Relaxed surfaces of BiMg2O4 (P2221)

Miller indices refer to the conventional cell with roughly a = 6.3 Å, b = 6.3 Å, c = 8.9 Å. A slab's termination, or an adsorbate's site, needn't be the most stable one. Unless it was free, the lattice is the bulk crystal's, which may come from another functional.

A (110) slab (12 Bi, 24 Mg and 48 O atoms), relaxed in r2SCAN:
84
Lattice="8.8696 0 0 0 8.9584 0 0 0 27.8995" pbc="T T F"
Bi 4.37 3.273 7.787
Bi 6.579 5.72 8.184
O 6.472 3.096 8.346
Mg 6.395 0.826 8.386
O 8.733 1.033 8.512
O 4.368 1.237 8.451
O 6.79 7.839 8.55
Mg 1.956 0.995 8.672
O 2.328 3.115 8.695
O 4.48 5.352 8.744
O 8.8 5.866 8.72
Mg 0.058 8.028 8.72
O 2.002 8.025 8.718
Mg 7.963 2.485 9.498
Mg 3.248 6.785 9.455
O 6.508 1.049 10.417
Mg 4.354 1.063 10.473
O 6.733 5.669 10.474
Mg 6.599 7.871 10.58
O 2.26 1.237 10.701
Bi 2.364 3.328 10.743
Bi 0.002 5.756 10.744
O 4.504 7.926 10.685
O 0.128 3.558 10.819
O 2.161 5.507 10.803
O 8.685 7.832 10.827
O 4.399 3.138 10.894
Mg 5.536 4.554 11.685
Mg 1.147 0.021 11.795
Bi 6.616 1.353 12.598
O 6.49 7.74 12.675
O 4.292 0.933 12.806
O 2.121 3.496 12.828
O 0.098 5.6 12.837
O 2.296 7.649 12.802
Bi 4.396 7.766 12.762
O 6.798 3.527 12.87
O 4.327 5.66 12.884
O 0.087 1.335 12.988
Mg 0.027 3.51 12.959
Mg 2.23 5.538 12.977
Mg 7.688 6.759 13.947
Mg 3.253 2.264 13.952
Mg 6.665 3.486 14.922
Mg 4.462 5.513 14.94
O 4.522 7.688 14.912
O 8.762 3.364 15.015
O 2.363 5.497 15.03
Bi 8.831 1.257 15.138
O 6.73 1.374 15.097
O 4.533 3.424 15.063
O 6.556 5.528 15.071
O 8.727 8.09 15.093
O 2.055 1.283 15.225
Bi 2.181 7.67 15.302
Mg 5.581 0.043 16.105
Mg 1.101 4.47 16.214
O 8.834 5.885 17.006
O 4.251 1.191 17.072
O 6.596 3.516 17.096
O 4.563 5.465 17.081
O 0.069 1.097 17.215
Bi 4.437 3.268 17.155
Bi 6.798 5.695 17.157
O 6.694 7.786 17.199
Mg 2.164 1.152 17.32
O 2.299 3.354 17.426
Mg 8.789 7.96 17.427
O 2.073 7.974 17.482
Mg 7.683 2.239 18.445
Mg 3.529 6.539 18.401
Mg 4.492 0.995 19.18
O 6.437 0.999 19.181
O 4.365 3.157 19.179
O 0.045 3.671 19.155
O 6.763 5.908 19.205
Mg 6.391 8.028 19.228
O 2.355 1.184 19.349
O 8.802 7.786 19.448
O 4.298 7.991 19.388
Mg 1.96 8.197 19.513
O 2.037 5.928 19.553
Bi 2.144 3.303 19.716
Bi 8.805 5.75 20.112

A (110) slab (12 Bi, 24 Mg and 48 O atoms), relaxed in r2SCAN:
84
Lattice="8.8696 0 0 0 8.9584 0 0 0 27.7923" pbc="T T F"
Mg 2.625 3.102 8.195
O 6.381 5.317 8.155
Bi 2.336 7.632 8.23
O 1.981 1.209 8.289
O 6.751 1.364 8.278
Mg 6.673 3.392 8.346
O 2.404 5.267 8.28
O 8.852 3.304 8.421
O 4.554 3.372 8.447
Mg 4.421 5.517 8.399
Bi 8.762 1.235 8.64
O 4.445 7.546 8.626
O 0.006 8.161 8.619
Mg 5.584 0.048 9.371
Mg 1.05 4.613 9.576
Bi 6.691 5.944 10.174
O 2.388 3.162 10.251
O 2.161 7.923 10.37
O 6.62 3.331 10.46
Mg 2.29 1.003 10.591
O 4.365 1.184 10.599
Bi 4.545 3.282 10.564
O 4.377 5.391 10.576
O 6.835 8.091 10.637
O 0.178 1.187 10.692
Mg 0.083 8.024 10.703
O 0.124 5.849 10.764
Mg 3.268 6.769 11.608
Mg 7.708 2.269 11.746
O 2.359 1.011 12.666
Mg 4.436 0.978 12.664
O 4.583 3.203 12.708
Mg 6.671 7.969 12.671
O 6.54 1.067 12.801
O 6.79 5.826 12.791
O 4.546 7.864 12.771
O 8.799 7.866 12.789
Bi 2.178 3.206 12.875
O 2.08 5.712 12.927
Bi 8.853 5.768 12.917
O 8.746 3.584 12.951
Mg 5.655 4.558 13.873
Mg 1.22 8.934 13.919
O 4.311 0.95 14.841
Bi 6.613 1.327 14.917
Bi 4.418 7.724 14.875
O 6.515 7.78 14.865
O 2.105 3.466 14.992
O 0.112 5.628 15.021
O 4.364 5.625 15.004
O 2.355 7.666 15.001
O 0.148 1.33 15.085
O 6.794 3.522 15.127
Mg 0.001 3.555 15.128
Mg 2.236 5.523 15.121
Mg 3.273 2.264 16.046
Mg 7.702 6.723 16.184
O 4.559 7.642 17.028
O 4.613 3.346 17.1
Mg 4.518 5.468 17.09
Bi 0.111 1.252 17.228
O 8.8 3.349 17.194
Mg 6.725 3.53 17.201
O 2.401 5.401 17.155
O 8.812 8.101 17.216
O 2.185 1.202 17.332
O 6.596 5.569 17.422
O 6.823 1.372 17.541
Bi 2.256 7.548 17.618
Mg 5.485 8.879 18.216
Mg 1.149 4.485 18.421
Bi 4.328 3.298 19.153
O 4.44 5.33 19.173
O 0.01 5.946 19.167
O 0.12 1.161 19.345
Mg 2.238 1.141 19.447
O 4.418 1.229 19.372
Mg 8.856 7.974 19.393
O 2.317 3.169 19.515
O 6.416 3.324 19.504
O 6.838 8.224 19.513
Mg 7.06 1.431 19.598
Bi 6.771 5.86 19.562
O 1.946 8.174 19.638

A (001) slab (16 Bi, 32 Mg and 64 O atoms), relaxed in r2SCAN with the first 58 atoms held:
112
Lattice="6.3422 0 0 0 12.6538 0 0 0 32.1992" pbc="T T F"
Mg 1.549 1.62 11.665
Mg 1.549 7.947 11.665
O 4.908 0.017 12.561
O 4.927 3.256 12.557
O 4.908 6.343 12.561
O 4.927 9.583 12.557
Mg 0 4.873 12.688
Bi 3.171 5.019 12.688
Mg 0 11.2 12.688
Bi 3.171 11.346 12.688
O 1.434 0.017 12.815
O 1.415 3.256 12.819
O 1.434 6.343 12.815
O 1.415 9.583 12.819
Mg 4.793 1.62 13.712
Mg 4.793 7.947 13.712
O 2.962 1.604 14.767
O 0.022 4.723 14.797
O 2.962 7.931 14.767
O 0.022 11.05 14.797
Mg 1.347 0 14.906
Bi 1.454 3.163 14.906
Mg 1.347 6.327 14.906
Bi 1.454 9.49 14.906
O 0.022 1.604 15.014
O 2.962 4.723 15.044
O 0.022 7.931 15.014
O 2.962 11.05 15.044
Mg 4.793 4.707 16.1
Mg 4.793 11.034 16.1
O 1.415 3.071 16.992
O 1.434 6.31 16.996
O 1.415 9.398 16.992
O 1.434 12.637 16.996
Bi 3.171 1.308 17.123
Mg 0 1.454 17.123
Bi 3.171 7.635 17.123
Mg 0 7.781 17.123
O 4.927 3.071 17.254
O 4.908 6.31 17.25
O 4.927 9.398 17.254
O 4.908 12.637 17.25
Mg 1.549 4.707 18.146
Mg 1.549 11.034 18.146
O 6.321 1.604 19.232
O 3.38 4.723 19.202
O 6.321 7.931 19.232
O 3.38 11.05 19.202
Mg 4.996 0 19.34
Bi 4.888 3.163 19.34
Mg 4.996 6.327 19.34
Bi 4.888 9.49 19.34
O 6.321 4.723 19.449
O 6.321 11.05 19.449
O 3.38 1.604 19.479
O 3.38 7.931 19.479
Mg 1.549 1.62 20.534
Mg 1.549 7.947 20.534
Bi 3.201 7.795 7.822
Bi 3.131 1.382 8.141
Mg 6.078 11.057 8.14
O 1.208 9.559 8.22
O 5.031 0.051 8.425
O 4.889 2.841 8.419
O 1.595 2.867 8.403
O 1.671 6.493 8.448
O 4.874 6.739 8.42
O 4.776 9.544 8.432
O 1.436 12.558 8.411
Mg 0.143 1.481 8.509
Mg 0.205 7.846 8.491
Mg 1.626 4.68 9.231
Mg 1.898 10.916 9.416
O 3.344 1.547 10.426
Bi 4.895 3.164 10.434
O 3.403 4.738 10.417
Mg 4.904 6.325 10.364
Mg 4.96 0.023 10.473
O 6.282 1.586 10.537
O 6.301 4.733 10.541
O 6.28 7.901 10.507
O 3.271 8.06 10.479
Bi 4.867 9.426 10.487
O 6.319 11.018 10.507
O 3.488 11.128 10.497
O 4.77 6.155 21.387
O 4.8 9.78 21.386
O 1.539 12.5 21.42
O 4.782 12.57 21.376
O 4.816 3.237 21.463
O 1.46 6.313 21.536
Bi 3.195 11.233 21.48
Mg 6.305 4.832 21.621
Bi 3.073 4.893 21.551
O 1.815 9.617 21.558
Mg 0.08 11.041 21.579
O 1.401 3.301 21.74
Mg 4.657 1.478 22.716
O 2.86 1.491 23.539
Mg 4.752 6.446 23.456
Mg 2.614 9.235 23.504
O 3.032 11.169 23.518
Mg 1.485 12.601 23.534
O 0.053 1.401 23.633
O 6.258 5.209 23.608
O 3.075 5.416 23.624
Mg 1.387 6.408 23.641
O 0.16 11.019 23.565
Bi 1.384 2.958 23.939
O 4.351 8.329 23.939
O 1.114 8.234 24.248
Bi 5.87 9.51 24.804
